Relaxed structures from a DFT study of the aqueous oxidation of the Ge-H bond of GeH(GeH3)2-H (a cluster model of germanium) by H2O2 with NH3; 3 further explicit waters, its parts already together, one-step oxidation

They can include metastable forms and fragments. Learned potentials proposed many of the starting structures.

The reactants' complex (3 Ge, 19 H, 1 N and 5 O atoms, singlet), relaxed in B3LYP-D4 in a continuum of water:
28
pbc="F F F"
Ge -0.872 1.906 -1.169
Ge -0.638 -0.067 -2.578
Ge 1.573 -1.073 -2.38
H -1.723 -1.11 -2.236
O 1.15 -1.081 1.828
O 0.742 -0.62 3.132
N 2.463 1.008 0.868
O -1.544 0.752 2.72
O -0.882 -2.353 0.524
O -2.952 -0.626 0.824
H -0.035 3.064 -1.754
H -2.344 2.366 -1.093
H -0.378 1.636 0.262
H -0.865 0.353 -4.05
H 1.857 -2.033 -3.556
H 2.66 0.025 -2.385
H 1.707 -1.868 -1.066
H 1.666 -0.271 1.438
H -0.111 -0.132 2.951
H 2.687 0.9 -0.124
H 3.345 1.185 1.354
H 1.899 1.858 0.95
H -2.092 0.305 2.025
H -1.288 1.597 2.318
H -0.604 -2.456 -0.399
H -0.133 -1.877 0.961
H -3.061 -0.112 0.01
H -2.227 -1.274 0.624

The products' complex (3 Ge, 19 H, 1 N and 5 O atoms, singlet), relaxed in B3LYP-D4 in a continuum of water:
28
pbc="F F F"
Ge -0.035 0.17 -2.524
Ge 0.784 -1.035 -0.568
Ge 3.217 -1.077 -0.359
H 0.678 -0.265 1.718
O 0.133 -0.095 0.876
O -2.597 -0.174 0.947
N 1.62 -0.526 3.091
O -0.128 2.539 0.317
O -2.782 2.317 -0.357
O -3.112 -2 -1.049
H 0.633 1.557 -2.607
H 0.313 -0.623 -3.8
H -1.564 0.36 -2.459
H 0.171 -2.452 -0.466
H 3.742 0.361 -0.177
H 3.852 -1.678 -1.629
H 3.657 -1.919 0.857
H -1.609 -0.19 1.003
H -2.782 0.692 0.518
H 1.17 -0.216 3.956
H 1.843 -1.517 3.214
H 2.514 -0.032 3.031
H 0.024 1.582 0.542
H 0.412 2.692 -0.474
H -1.821 2.468 -0.172
H -2.813 2.08 -1.297
H -2.928 -1.344 -0.33
H -2.594 -1.676 -1.801
